Relaxed structures from a DFT study of these cases:
- tetrakis(dimethylamido)hafnium adsorbed on a full inhibitor layer of bis(dimethylamino)dimethylsilane (bound by SiMe2(NMe2)2 → SiC6H17N2* + ½ H2; 1.2 per nm²) on bare Pt(111)
- the reaction Hf(NMe2)4 → C8H23HfN4* + H* (by C-H scission; Hf(NMe2)4 = tetrakis(dimethylamido)hafnium) at a full inhibitor layer of bis(dimethylamino)dimethylsilane (bound by SiMe2(NMe2)2 → SiC6H17N2* + ½ H2; 1.2 per nm²) on bare Pt(111)
- tetrakis(dimethylamido)hafnium adsorbed on a full inhibitor layer of bis(dimethylamino)dimethylsilane (bound by SiMe2(NMe2)2 → SiC6H17N2* + ½ H2; 1.2 per nm²), less one molecule per cell, on bare Pt(111)
- the reaction Hf(NMe2)4 → C8H23HfN4* + H* (by C-H scission; Hf(NMe2)4 = tetrakis(dimethylamido)hafnium) at a full inhibitor layer of bis(dimethylamino)dimethylsilane (bound by SiMe2(NMe2)2 → SiC6H17N2* + ½ H2; 1.2 per nm²), less one molecule per cell, on bare Pt(111)

They can include metastable forms and reference structures, such as a clean host or a free molecule. Learned potentials proposed many of the starting structures, and made any amorphous part.

A slab (C20H58HfN8Pt100Si2), relaxed in r2SCAN+rVV10 with the first 50 atoms held:
189
Lattice="13.878 0 0 -6.939 12.0187 0 0 0 27.5" pbc="T T F"
Pt 0 1.602 6
Pt 2.776 1.602 6
Pt 5.551 1.602 6
Pt 8.327 1.602 6
Pt 11.102 1.602 6
Pt -1.388 4.006 6
Pt 1.388 4.006 6
Pt 4.163 4.006 6
Pt 6.939 4.006 6
Pt 9.715 4.006 6
Pt -2.776 6.41 6
Pt 0 6.41 6
Pt 2.776 6.41 6
Pt 5.551 6.41 6
Pt 8.327 6.41 6
Pt -4.163 8.814 6
Pt -1.388 8.814 6
Pt 1.388 8.814 6
Pt 4.163 8.814 6
Pt 6.939 8.814 6
Pt -5.551 11.217 6
Pt -2.776 11.217 6
Pt 0 11.217 6
Pt 2.776 11.217 6
Pt 5.551 11.217 6
Pt 1.388 0.801 8.266
Pt 4.163 0.801 8.266
Pt 6.939 0.801 8.266
Pt 9.715 0.801 8.266
Pt 12.49 0.801 8.266
Pt 0 3.205 8.266
Pt 2.776 3.205 8.266
Pt 5.551 3.205 8.266
Pt 8.327 3.205 8.266
Pt 11.102 3.205 8.266
Pt -1.388 5.609 8.266
Pt 1.388 5.609 8.266
Pt 4.163 5.609 8.266
Pt 6.939 5.609 8.266
Pt 9.715 5.609 8.266
Pt -2.776 8.012 8.266
Pt 0 8.012 8.266
Pt 2.776 8.012 8.266
Pt 5.551 8.012 8.266
Pt 8.327 8.012 8.266
Pt -4.163 10.416 8.266
Pt -1.388 10.416 8.266
Pt 1.388 10.416 8.266
Pt 4.163 10.416 8.266
Pt 6.939 10.416 8.266
Pt 2.777 0.047 10.537
Pt 5.575 -0.001 10.516
Pt 6.98 2.394 10.54
Pt 9.701 2.384 10.527
Pt 12.481 2.384 10.465
Pt 0.026 4.784 10.511
Pt 5.548 4.797 10.513
Pt 8.326 4.842 10.506
Pt 11.1 4.802 10.464
Pt -1.406 7.217 10.46
Pt 1.401 7.214 10.456
Pt 4.207 7.201 10.477
Pt -2.822 9.611 10.525
Pt -0.005 9.648 10.498
Pt 2.818 9.617 10.515
Pt 5.633 9.585 10.52
Pt -6.919 12.008 10.484
Pt 4.164 11.966 10.549
Pt 1.408 2.427 10.589
Pt 4.169 2.41 10.559
Pt 2.781 4.782 10.553
Pt 6.972 7.213 10.563
Pt 9.692 7.22 10.566
Pt -5.522 9.585 10.604
Pt 1.409 12.005 10.627
Pt -0.029 1.587 12.739
Pt 11.155 1.568 12.74
Pt -1.429 3.99 12.738
Pt -2.788 6.369 12.739
Pt -0.039 6.446 12.7
Pt 2.829 6.461 12.702
Pt -1.383 8.81 12.724
Pt 1.383 8.784 12.693
Pt -2.784 11.229 12.745
Pt 5.559 1.615 12.755
Pt 6.981 4.025 12.766
Pt 9.716 4.022 12.756
Pt 5.623 6.421 12.82
Pt 4.261 8.776 12.763
Pt -5.538 11.187 12.789
Pt 5.632 11.16 12.791
Pt 2.75 1.65 12.937
Pt 8.395 1.571 12.933
Pt 1.329 4.108 12.928
Pt 4.207 4.051 12.889
Pt 2.839 11.125 12.948
Pt -0.037 11.203 12.933
Pt 8.333 6.388 13.005
Pt -4.124 8.779 13.043
Pt 6.982 8.782 13.05
C 4.252 4.199 14.936
C -0.165 11.233 14.992
H 0.508 1.542 15.067
N 8.573 1.57 15.139
H 10.688 1.572 15.14
N 2.604 1.812 15.145
N 1.25 4.435 15.134
H 2.391 6.241 15.093
H 0.638 6.457 15.108
H -2.818 6.746 15.087
H -1.822 8.221 15.072
N -3.919 8.564 15.106
H 3.095 8.753 15.115
H 1.388 9.187 15.149
H 9.957 3.152 15.218
H 4.459 5.235 15.188
N 2.759 10.833 15.16
H 1.446 0.103 15.321
H 3.852 0.138 15.265
H 7.541 3.407 15.286
H 5.114 3.636 15.303
H -0.998 11.874 15.287
H 6.529 1.974 15.415
H -0.397 3.096 15.381
H -0.797 4.803 15.396
H -0.396 10.231 15.366
H -4.478 10.552 15.413
H 4.552 11.959 15.432
H 9.107 4.93 15.469
C 1.459 5.858 15.519
C -2.746 7.768 15.474
H 4.882 7.907 15.499
C 2.371 9.444 15.546
H 4.734 10.217 15.488
H -2.73 10.261 15.482
C 1.376 1.146 15.596
H 4.659 1.661 15.607
C 9.866 2.132 15.586
Hf 7.82 7.514 15.616
H 7.211 10.682 15.582
C 7.485 2.401 15.708
Si 2.715 3.529 15.653
C -0.06 4.067 15.728
C -3.716 9.857 15.742
Si 1.398 11.887 15.677
C 3.744 1.096 15.763
C 4.086 11.044 15.784
N 6.148 6.501 16.392
H 4.027 6.629 16.365
C 4.922 7.268 16.385
C 9.46 5.144 16.485
H 10.563 5.051 16.463
H 1.468 5.954 16.613
H -2.665 7.729 16.567
H 2.382 9.343 16.639
H 1.251 1.238 16.683
H 9.937 2.121 16.681
C 7.215 10.473 16.655
H 3.572 0.945 16.836
H 7.567 2.457 16.801
H -0.001 4.086 16.823
H -3.776 9.742 16.834
N 9.032 6.445 16.897
N 7.318 9.064 16.892
H 3.995 11.054 16.878
H 6.281 10.878 17.077
H -5.845 11.032 17.137
H 9.092 4.348 17.157
H 5.316 4.744 17.226
H 4.824 7.905 17.28
C 6.104 5.49 17.416
C 2.71 3.54 17.532
H 7.057 4.967 17.489
C 1.398 11.91 17.555
H 7.437 0.39 17.919
H 3.589 3.02 17.917
H 2.775 4.567 17.898
H 1.371 10.89 17.944
H 9.198 0.392 18.003
H 1.827 3.081 17.981
C 9.525 6.756 18.212
H -3.275 6.534 18.292
C 7.024 8.805 18.287
H 5.88 5.918 18.411
H 7.028 7.739 18.509
H -4.494 7.809 18.454
H 6.042 9.215 18.572
H 7.762 9.29 18.948
H 9.027 6.158 18.996

A slab (C20H58HfN8Pt100Si2), relaxed in r2SCAN+rVV10 with the first 50 atoms held:
189
Lattice="13.878 0 0 -6.939 12.0187 0 0 0 27.5" pbc="T T F"
Pt 0 1.602 6
Pt 2.776 1.602 6
Pt 5.551 1.602 6
Pt 8.327 1.602 6
Pt 11.102 1.602 6
Pt -1.388 4.006 6
Pt 1.388 4.006 6
Pt 4.163 4.006 6
Pt 6.939 4.006 6
Pt 9.715 4.006 6
Pt -2.776 6.41 6
Pt 0 6.41 6
Pt 2.776 6.41 6
Pt 5.551 6.41 6
Pt 8.327 6.41 6
Pt -4.163 8.814 6
Pt -1.388 8.814 6
Pt 1.388 8.814 6
Pt 4.163 8.814 6
Pt 6.939 8.814 6
Pt -5.551 11.217 6
Pt -2.776 11.217 6
Pt 0 11.217 6
Pt 2.776 11.217 6
Pt 5.551 11.217 6
Pt 1.388 0.801 8.266
Pt 4.163 0.801 8.266
Pt 6.939 0.801 8.266
Pt 9.715 0.801 8.266
Pt 12.49 0.801 8.266
Pt 0 3.205 8.266
Pt 2.776 3.205 8.266
Pt 5.551 3.205 8.266
Pt 8.327 3.205 8.266
Pt 11.102 3.205 8.266
Pt -1.388 5.609 8.266
Pt 1.388 5.609 8.266
Pt 4.163 5.609 8.266
Pt 6.939 5.609 8.266
Pt 9.715 5.609 8.266
Pt -2.776 8.012 8.266
Pt 0 8.012 8.266
Pt 2.776 8.012 8.266
Pt 5.551 8.012 8.266
Pt 8.327 8.012 8.266
Pt -4.163 10.416 8.266
Pt -1.388 10.416 8.266
Pt 1.388 10.416 8.266
Pt 4.163 10.416 8.266
Pt 6.939 10.416 8.266
Pt 5.577 0.002 10.52
Pt 2.778 0.052 10.526
Pt 6.982 2.387 10.541
Pt 9.702 2.372 10.516
Pt 12.485 2.387 10.464
Pt -2.772 4.8 10.46
Pt 0.029 4.79 10.511
Pt 5.547 4.794 10.508
Pt 8.324 4.836 10.497
Pt -1.406 7.23 10.492
Pt 1.389 7.217 10.468
Pt 4.2 7.207 10.469
Pt 6.971 7.222 10.546
Pt 9.7 7.224 10.546
Pt -2.79 9.61 10.543
Pt 2.778 9.608 10.521
Pt 5.619 9.593 10.51
Pt -6.927 12.017 10.479
Pt 4.149 11.958 10.538
Pt 1.409 2.432 10.603
Pt 4.167 2.413 10.567
Pt 2.785 4.784 10.551
Pt -5.509 9.6 10.593
Pt -0.058 9.623 10.574
Pt 1.394 11.984 10.627
Pt 11.153 1.564 12.731
Pt -1.424 3.968 12.748
Pt 9.707 3.999 12.743
Pt -2.825 6.313 12.721
Pt -0.055 6.376 12.712
Pt 2.842 6.452 12.696
Pt 1.398 8.798 12.728
Pt -2.8 11.277 12.732
Pt -0.034 1.598 12.756
Pt 5.563 1.625 12.765
Pt 6.981 4.03 12.763
Pt 5.619 6.429 12.796
Pt 4.251 8.782 12.755
Pt 5.618 11.173 12.786
Pt -5.566 11.251 12.785
Pt 8.393 1.572 12.924
Pt 1.355 4.099 12.944
Pt 4.225 4.062 12.907
Pt 2.838 11.131 12.946
Pt -0.048 11.211 12.949
Pt 2.76 1.688 12.961
Pt 8.329 6.399 12.955
Pt -1.518 8.767 12.979
Pt 6.957 8.805 13.006
Pt -4.214 8.867 12.97
H 0.06 7.993 13.604
H -2.32 7.125 14.915
C -2.317 8.22 14.863
C 4.285 4.263 14.951
N -3.63 8.75 14.981
C -0.108 11.245 15.011
H 0.544 1.558 15.101
N 8.602 1.579 15.136
H 10.716 1.575 15.128
H 2.446 6.293 15.1
N 2.634 1.862 15.188
H 9.991 3.152 15.162
N 1.306 4.486 15.182
H 4.442 5.315 15.182
H 0.696 6.503 15.196
H 3.226 8.796 15.159
H -2.712 10.606 15.185
N 2.833 10.868 15.176
H 3.991 0.277 15.287
H 7.564 3.412 15.268
H 5.173 3.749 15.325
H 1.509 9.187 15.252
H -0.931 11.886 15.337
H 11.561 0.005 15.367
H 1.494 0.13 15.373
H 6.561 1.978 15.439
H -0.74 4.844 15.442
H -0.325 10.244 15.392
H -0.327 3.142 15.466
Hf 8.213 7.546 15.513
H 5.337 8.072 15.517
H 4.815 10.29 15.482
H -4.462 10.605 15.483
C 1.414 1.177 15.638
C 9.897 2.146 15.562
H 9.072 4.815 15.585
C 1.533 5.907 15.564
H -1.622 8.647 15.597
C 2.499 9.478 15.605
C -3.544 10.05 15.626
H 4.675 1.823 15.747
C 7.521 2.413 15.71
Si 2.761 3.576 15.687
H 7.14 10.637 15.698
Si 1.455 11.901 15.686
C 3.793 1.192 15.825
C 0.004 4.122 15.789
C 4.169 11.121 15.763
H 10.782 4.93 15.985
N 6.532 6.526 16.286
H 4.42 6.785 16.298
C 9.766 5.133 16.369
C 5.355 7.366 16.353
H 1.282 1.276 16.724
H 9.973 2.167 16.657
H 1.592 6 16.656
N 9.568 6.518 16.657
H 2.556 9.401 16.698
H -3.369 9.921 16.702
H 7.619 2.489 16.8
C 7.268 10.367 16.751
H 3.585 0.978 16.88
H 0.065 4.166 16.885
N 7.8 9.045 16.887
H 4.103 11.169 16.857
H 5.623 4.852 17.202
H 6.285 10.45 17.244
H -5.962 11.116 17.239
H 9.613 4.487 17.253
H 7.392 4.916 17.314
C 6.489 5.525 17.318
H -2.323 6.815 17.298
H 5.311 7.938 17.297
C 2.802 3.584 17.567
C -3.361 6.996 17.627
C 1.455 11.934 17.564
H -3.476 8.065 17.801
H 7.491 0.413 17.927
H 3.755 3.185 17.921
H 2.737 4.608 17.944
H 9.253 0.421 18.008
H 2.002 3.005 18.036
H 1.431 10.916 17.959
H 6.396 5.975 18.323
C 7.802 8.68 18.29
H 8.118 7.648 18.438
H -3.48 6.484 18.596
H 6.801 8.795 18.738
H 8.479 9.33 18.871

A slab (C20H58HfN8Pt100Si2), relaxed in r2SCAN+rVV10 with the first 50 atoms held:
189
Lattice="13.878 0 0 -6.939 12.0187 0 0 0 27.5" pbc="T T F"
Pt 0 1.602 6
Pt 2.776 1.602 6
Pt 5.551 1.602 6
Pt 8.327 1.602 6
Pt 11.102 1.602 6
Pt -1.388 4.006 6
Pt 1.388 4.006 6
Pt 4.163 4.006 6
Pt 6.939 4.006 6
Pt 9.715 4.006 6
Pt -2.776 6.41 6
Pt 0 6.41 6
Pt 2.776 6.41 6
Pt 5.551 6.41 6
Pt 8.327 6.41 6
Pt -4.163 8.814 6
Pt -1.388 8.814 6
Pt 1.388 8.814 6
Pt 4.163 8.814 6
Pt 6.939 8.814 6
Pt -5.551 11.217 6
Pt -2.776 11.217 6
Pt 0 11.217 6
Pt 2.776 11.217 6
Pt 5.551 11.217 6
Pt 1.388 0.801 8.266
Pt 4.163 0.801 8.266
Pt 6.939 0.801 8.266
Pt 9.715 0.801 8.266
Pt 12.49 0.801 8.266
Pt 0 3.205 8.266
Pt 2.776 3.205 8.266
Pt 5.551 3.205 8.266
Pt 8.327 3.205 8.266
Pt 11.102 3.205 8.266
Pt -1.388 5.609 8.266
Pt 1.388 5.609 8.266
Pt 4.163 5.609 8.266
Pt 6.939 5.609 8.266
Pt 9.715 5.609 8.266
Pt -2.776 8.012 8.266
Pt 0 8.012 8.266
Pt 2.776 8.012 8.266
Pt 5.551 8.012 8.266
Pt 8.327 8.012 8.266
Pt -4.163 10.416 8.266
Pt -1.388 10.416 8.266
Pt 1.388 10.416 8.266
Pt 4.163 10.416 8.266
Pt 6.939 10.416 8.266
Pt 2.79 0.044 10.519
Pt 6.971 2.397 10.538
Pt 9.696 2.397 10.523
Pt 12.486 2.394 10.463
Pt 0.025 4.799 10.513
Pt 5.53 4.784 10.515
Pt 8.319 4.833 10.516
Pt 11.099 4.808 10.464
Pt -1.416 7.227 10.506
Pt 1.384 7.229 10.479
Pt 4.19 7.199 10.472
Pt 6.966 7.186 10.542
Pt -2.787 9.604 10.532
Pt 2.761 9.627 10.531
Pt 5.594 9.589 10.483
Pt -6.926 12.015 10.465
Pt -1.354 12.013 10.528
Pt 4.139 11.987 10.519
Pt 1.409 2.422 10.596
Pt 4.157 2.411 10.563
Pt 2.767 4.789 10.556
Pt 9.688 7.205 10.557
Pt -5.507 9.59 10.557
Pt -0.046 9.621 10.577
Pt 1.392 12.007 10.635
Pt -0.042 1.583 12.749
Pt 5.539 1.616 12.75
Pt 11.141 1.601 12.74
Pt -1.44 3.992 12.733
Pt -0.054 6.388 12.727
Pt 2.808 6.442 12.716
Pt 4.215 8.784 12.74
Pt 5.603 11.187 12.735
Pt -2.799 11.252 12.744
Pt 6.948 4.039 12.77
Pt 9.696 4.024 12.771
Pt -2.836 6.34 12.759
Pt 5.583 6.423 12.803
Pt 1.413 8.812 12.772
Pt 6.944 8.785 12.826
Pt -5.566 11.213 12.753
Pt 8.38 1.623 12.932
Pt 1.336 4.048 12.928
Pt 4.178 4.047 12.905
Pt -4.205 8.8 12.946
Pt 2.842 11.191 12.938
Pt 2.737 1.617 12.963
Pt -1.506 8.815 12.959
Pt -0.021 11.226 12.965
Pt 8.305 6.382 13.087
H 0.09 8 13.625
C 4.145 4.209 14.947
C -2.229 8.465 14.885
N -3.65 8.664 14.955
C 0.043 11.143 15.025
H 0.614 1.084 15.126
N 8.47 1.692 15.142
H 6.367 1.794 15.135
N 1.202 4.236 15.133
H -1.963 7.431 15.087
H 6.799 9.422 15.121
N 2.999 11.111 15.149
H 4.318 0.38 15.186
N 2.65 1.674 15.241
H 10.502 2.325 15.171
H -0.883 4.269 15.196
H 4.168 5.269 15.214
H 2.175 6.133 15.242
H 0.414 6.19 15.19
H 3.764 9.147 15.206
H -3.356 10.721 15.192
H 11.374 0.653 15.277
H -0.212 2.663 15.313
H 7.198 3.35 15.337
H 5.074 3.783 15.317
H 2.008 9.23 15.318
H 0.072 10.092 15.326
H 5.095 11.047 15.261
H 9.305 3.578 15.505
H -2.777 5.026 15.529
H -1.694 9.157 15.541
H -0.872 11.562 15.453
C 7.201 2.295 15.623
C -0.074 3.686 15.636
C 1.267 5.645 15.605
C 2.932 9.709 15.644
C -3.93 9.91 15.647
H -4.986 10.132 15.567
C 4.28 11.663 15.649
H -5.225 11.864 15.647
C 1.493 0.899 15.742
C 9.565 2.534 15.685
Si 2.684 3.405 15.685
Hf 8.757 6.906 15.713
Si 1.524 11.992 15.68
C 3.884 1.114 15.86
H 4.624 1.896 16.018
H 5.986 5.971 15.997
C 6.759 9.34 16.218
H -1.502 5.864 16.424
C -2.53 5.473 16.5
H 5.712 9.136 16.493
H 7.008 10.333 16.639
H 7.121 2.228 16.715
H -0.121 3.76 16.73
H 1.22 5.675 16.701
N 7.627 8.306 16.706
H 3.018 9.691 16.737
H -3.662 9.817 16.708
H 4.301 11.643 16.746
H 3.651 0.659 16.827
H 1.291 1.132 16.796
H 9.668 2.383 16.765
N -3.449 6.512 16.842
N 7.821 5.417 16.856
C 6.38 5.494 16.9
H 5.918 4.497 16.98
H -2.493 4.658 17.252
C 2.697 3.498 17.562
C 1.559 11.997 17.559
H 6.028 6.068 17.774
H 2.927 4.518 17.877
H -2.004 7.657 17.861
H 1.518 10.969 17.926
H 9.381 0.449 17.995
H 7.62 0.488 17.961
H 3.479 2.859 17.979
H 1.753 3.212 18.03
C 8.294 4.719 18.023
H 9.38 4.652 18.031
C -3.013 7.231 18.008
H 7.885 3.695 18.087
H -3.686 8.056 18.247
C 7.56 8.267 18.152
H 6.518 8.246 18.505
H 8.067 7.388 18.553
H 8.026 9.161 18.601
H -2.955 6.581 18.899
H 7.98 5.219 18.958

A slab (C12H34N4Pt100Si2), relaxed in r2SCAN+rVV10 with the first 50 atoms held:
152
Lattice="13.878 0 0 -6.939 12.0187 0 0 0 25" pbc="T T F"
Pt 0 1.602 6
Pt 2.776 1.602 6
Pt 5.551 1.602 6
Pt 8.327 1.602 6
Pt 11.102 1.602 6
Pt -1.388 4.006 6
Pt 1.388 4.006 6
Pt 4.163 4.006 6
Pt 6.939 4.006 6
Pt 9.715 4.006 6
Pt -2.776 6.41 6
Pt 0 6.41 6
Pt 2.776 6.41 6
Pt 5.551 6.41 6
Pt 8.327 6.41 6
Pt -4.163 8.814 6
Pt -1.388 8.814 6
Pt 1.388 8.814 6
Pt 4.163 8.814 6
Pt 6.939 8.814 6
Pt -5.551 11.217 6
Pt -2.776 11.217 6
Pt 0 11.217 6
Pt 2.776 11.217 6
Pt 5.551 11.217 6
Pt 1.388 0.801 8.266
Pt 4.163 0.801 8.266
Pt 6.939 0.801 8.266
Pt 9.715 0.801 8.266
Pt 12.49 0.801 8.266
Pt 0 3.205 8.266
Pt 2.776 3.205 8.266
Pt 5.551 3.205 8.266
Pt 8.327 3.205 8.266
Pt 11.102 3.205 8.266
Pt -1.388 5.609 8.266
Pt 1.388 5.609 8.266
Pt 4.163 5.609 8.266
Pt 6.939 5.609 8.266
Pt 9.715 5.609 8.266
Pt -2.776 8.012 8.266
Pt 0 8.012 8.266
Pt 2.776 8.012 8.266
Pt 5.551 8.012 8.266
Pt 8.327 8.012 8.266
Pt -4.163 10.416 8.266
Pt -1.388 10.416 8.266
Pt 1.388 10.416 8.266
Pt 4.163 10.416 8.266
Pt 6.939 10.416 8.266
Pt 0.014 0.003 10.477
Pt 2.793 0.041 10.53
Pt 6.968 2.381 10.543
Pt 9.701 2.392 10.528
Pt 12.49 2.402 10.471
Pt -2.769 4.816 10.478
Pt 0.038 4.792 10.528
Pt 5.518 4.771 10.525
Pt 8.315 4.808 10.491
Pt -1.388 7.214 10.484
Pt 1.397 7.214 10.478
Pt 4.172 7.193 10.478
Pt 6.943 7.192 10.501
Pt 9.714 7.207 10.509
Pt -5.534 9.608 10.49
Pt -2.78 9.619 10.495
Pt -0.001 9.641 10.529
Pt 2.784 9.631 10.532
Pt 5.579 9.599 10.492
Pt -1.356 12.012 10.537
Pt 4.149 11.996 10.534
Pt 1.412 2.42 10.593
Pt 4.158 2.401 10.582
Pt 2.776 4.774 10.588
Pt 1.404 12.015 10.643
Pt -0.032 1.584 12.747
Pt 11.152 1.609 12.747
Pt -1.425 4.019 12.747
Pt 2.802 6.438 12.744
Pt 1.379 8.78 12.743
Pt 4.223 8.771 12.749
Pt 5.551 1.593 12.763
Pt 6.962 4.034 12.763
Pt 9.727 4.049 12.751
Pt -2.778 6.418 12.8
Pt -0.031 6.438 12.752
Pt 5.589 6.41 12.78
Pt 8.344 6.415 12.804
Pt -4.151 8.796 12.804
Pt -1.4 8.793 12.779
Pt 6.976 8.787 12.799
Pt -5.541 11.164 12.753
Pt -2.776 11.182 12.77
Pt 5.614 11.18 12.75
Pt 8.388 1.609 12.943
Pt 2.846 11.166 12.948
Pt 2.737 1.569 12.953
Pt 1.341 4.048 12.955
Pt 4.201 4.024 12.973
Pt -0.014 11.191 12.966
C 4.195 4.033 15.032
C -0.013 11.169 15.028
H 0.491 1.092 15.135
N 2.578 1.51 15.173
N 8.525 1.683 15.161
H 10.61 2.109 15.184
N 1.234 4.193 15.163
H 2.344 6.017 15.246
H 0.589 6.2 15.218
H 3.606 9.024 15.216
N 2.952 11.028 15.157
H 11.467 0.429 15.288
H 6.434 1.878 15.318
H -0.345 2.775 15.323
H 7.322 3.4 15.291
H 1.85 9.199 15.254
H -3.152 11.814 15.285
H 5.085 3.519 15.399
H 9.56 3.501 15.366
H -0.841 4.46 15.356
H 4.28 5.07 15.375
H -0.09 10.131 15.367
H 5.025 10.766 15.374
H -5.411 11.72 15.389
H -0.907 11.677 15.395
H 4.662 1.321 15.451
C 1.392 0.756 15.646
C 1.409 5.599 15.624
C 2.785 9.623 15.625
C 3.753 0.795 15.728
C 7.327 2.379 15.686
C 9.691 2.454 15.654
Si 2.675 3.244 15.686
C -0.077 3.757 15.701
C 4.258 11.478 15.694
Si 1.503 11.969 15.679
H 1.286 0.855 16.735
H 9.76 2.384 16.748
H 1.381 5.64 16.72
H 2.82 9.586 16.721
H 3.673 0.712 16.818
H 7.34 2.411 16.783
H -0.055 3.758 16.799
H 4.229 11.509 16.791
C 2.662 3.241 17.566
C 1.524 11.983 17.558
H 7.573 0.471 17.94
H 3.522 2.687 17.947
H 2.762 4.265 17.935
H 1.486 10.96 17.938
H 9.335 0.45 18
H 1.765 2.812 18.016

A slab (C14H41HfN6Pt100Si), relaxed in r2SCAN+rVV10 with the first 50 atoms held:
163
Lattice="13.878 0 0 -6.939 12.0187 0 0 0 27.5" pbc="T T F"
Pt 0 1.602 6
Pt 2.776 1.602 6
Pt 5.551 1.602 6
Pt 8.327 1.602 6
Pt 11.102 1.602 6
Pt -1.388 4.006 6
Pt 1.388 4.006 6
Pt 4.163 4.006 6
Pt 6.939 4.006 6
Pt 9.715 4.006 6
Pt -2.776 6.41 6
Pt 0 6.41 6
Pt 2.776 6.41 6
Pt 5.551 6.41 6
Pt 8.327 6.41 6
Pt -4.163 8.814 6
Pt -1.388 8.814 6
Pt 1.388 8.814 6
Pt 4.163 8.814 6
Pt 6.939 8.814 6
Pt -5.551 11.217 6
Pt -2.776 11.217 6
Pt 0 11.217 6
Pt 2.776 11.217 6
Pt 5.551 11.217 6
Pt 1.388 0.801 8.266
Pt 4.163 0.801 8.266
Pt 6.939 0.801 8.266
Pt 9.715 0.801 8.266
Pt 12.49 0.801 8.266
Pt 0 3.205 8.266
Pt 2.776 3.205 8.266
Pt 5.551 3.205 8.266
Pt 8.327 3.205 8.266
Pt 11.102 3.205 8.266
Pt -1.388 5.609 8.266
Pt 1.388 5.609 8.266
Pt 4.163 5.609 8.266
Pt 6.939 5.609 8.266
Pt 9.715 5.609 8.266
Pt -2.776 8.012 8.266
Pt 0 8.012 8.266
Pt 2.776 8.012 8.266
Pt 5.551 8.012 8.266
Pt 8.327 8.012 8.266
Pt -4.163 10.416 8.266
Pt -1.388 10.416 8.266
Pt 1.388 10.416 8.266
Pt 4.163 10.416 8.266
Pt 6.939 10.416 8.266
Pt 2.766 0.024 10.538
Pt -1.37 2.381 10.499
Pt 4.155 2.39 10.49
Pt 6.967 2.39 10.532
Pt 9.71 2.384 10.536
Pt -2.751 4.792 10.484
Pt 2.752 4.78 10.545
Pt 5.544 4.798 10.479
Pt 8.336 4.819 10.49
Pt -4.16 7.218 10.495
Pt -1.377 7.199 10.486
Pt 1.391 7.204 10.483
Pt 4.167 7.199 10.484
Pt 6.951 7.222 10.495
Pt -2.775 9.616 10.494
Pt 0.005 9.637 10.523
Pt 2.784 9.63 10.532
Pt 5.572 9.621 10.501
Pt -1.361 12.011 10.509
Pt 4.149 11.997 10.543
Pt 0.032 0.02 10.564
Pt 1.387 2.413 10.596
Pt 0.027 4.778 10.561
Pt -5.542 9.669 10.562
Pt 1.4 12.016 10.631
Pt 5.524 1.624 12.747
Pt 6.953 4.043 12.749
Pt 1.372 8.757 12.734
Pt -2.771 11.227 12.733
Pt 11.15 1.608 12.771
Pt -1.413 3.998 12.793
Pt 4.205 4.007 12.762
Pt 9.724 4.04 12.752
Pt -2.772 6.399 12.771
Pt -0.008 6.401 12.77
Pt 2.8 6.413 12.76
Pt 5.571 6.409 12.772
Pt 8.336 6.422 12.791
Pt -4.151 8.795 12.776
Pt -1.401 8.779 12.761
Pt 4.207 8.782 12.758
Pt 6.958 8.804 12.787
Pt 5.585 11.212 12.77
Pt -0.025 1.616 12.912
Pt 2.809 1.623 12.896
Pt 8.343 1.61 12.919
Pt -0.052 11.191 12.934
Pt 1.4 4.011 13.01
Pt -5.511 11.238 13.012
Pt 2.779 11.161 12.951
C -0.236 11.235 14.991
N 8.357 1.691 15.092
N 1.456 3.994 15.096
N 2.695 10.974 15.148
N -5.358 11.352 15.11
H 6.271 1.998 15.193
H 10.442 1.955 15.183
H 7.238 3.469 15.245
H 3.575 4.037 15.238
H 3.205 8.928 15.214
H 1.463 9.22 15.162
H -3.242 11.246 15.161
H 11.342 0.208 15.345
Hf 1.381 1.659 15.318
H 9.509 3.444 15.254
H -0.6 4.48 15.28
H 2.798 5.631 15.273
H 7.415 9.548 15.322
H -1.11 11.827 15.265
H 4.35 1.379 15.402
H 0.494 5.86 15.413
H -4.057 9.69 15.39
H -0.411 10.222 15.364
H 4.682 10.496 15.51
H 6.482 11.058 15.458
C 7.179 2.434 15.598
C 9.544 2.404 15.598
C 2.703 4.585 15.603
C 2.406 9.575 15.583
C -4.11 10.764 15.617
H 12.285 2.726 15.71
C 0.366 4.797 15.667
C 7.424 10.58 15.704
Si 1.288 11.989 15.656
C 3.998 11.307 15.759
C 4.219 1.631 16.461
H 4.769 2.566 16.646
N -0.128 1.599 16.706
C 12.503 2.327 16.703
H 7.162 2.427 16.695
H 9.567 2.388 16.694
H 2.69 4.561 16.699
H 2.376 9.521 16.678
H -4.069 10.908 16.705
N 2.825 1.801 16.774
H 0.381 4.691 16.761
H 7.547 10.543 16.792
H 3.911 11.377 16.85
H 11.678 1.668 16.995
H 4.697 0.843 17.07
H -1.366 3.162 17.421
C 8.252 0.029 17.531
H 7.322 0.472 17.894
C -0.036 0.829 17.933
H 1.356 11.036 17.939
H 13.05 0.067 17.979
H 0.926 0.324 18.02
H 9.081 0.595 17.962
C 2.69 2.303 18.126
H 1.678 2.655 18.32
H 3.378 3.145 18.297
H -0.158 1.472 18.818
H 2.939 1.536 18.875
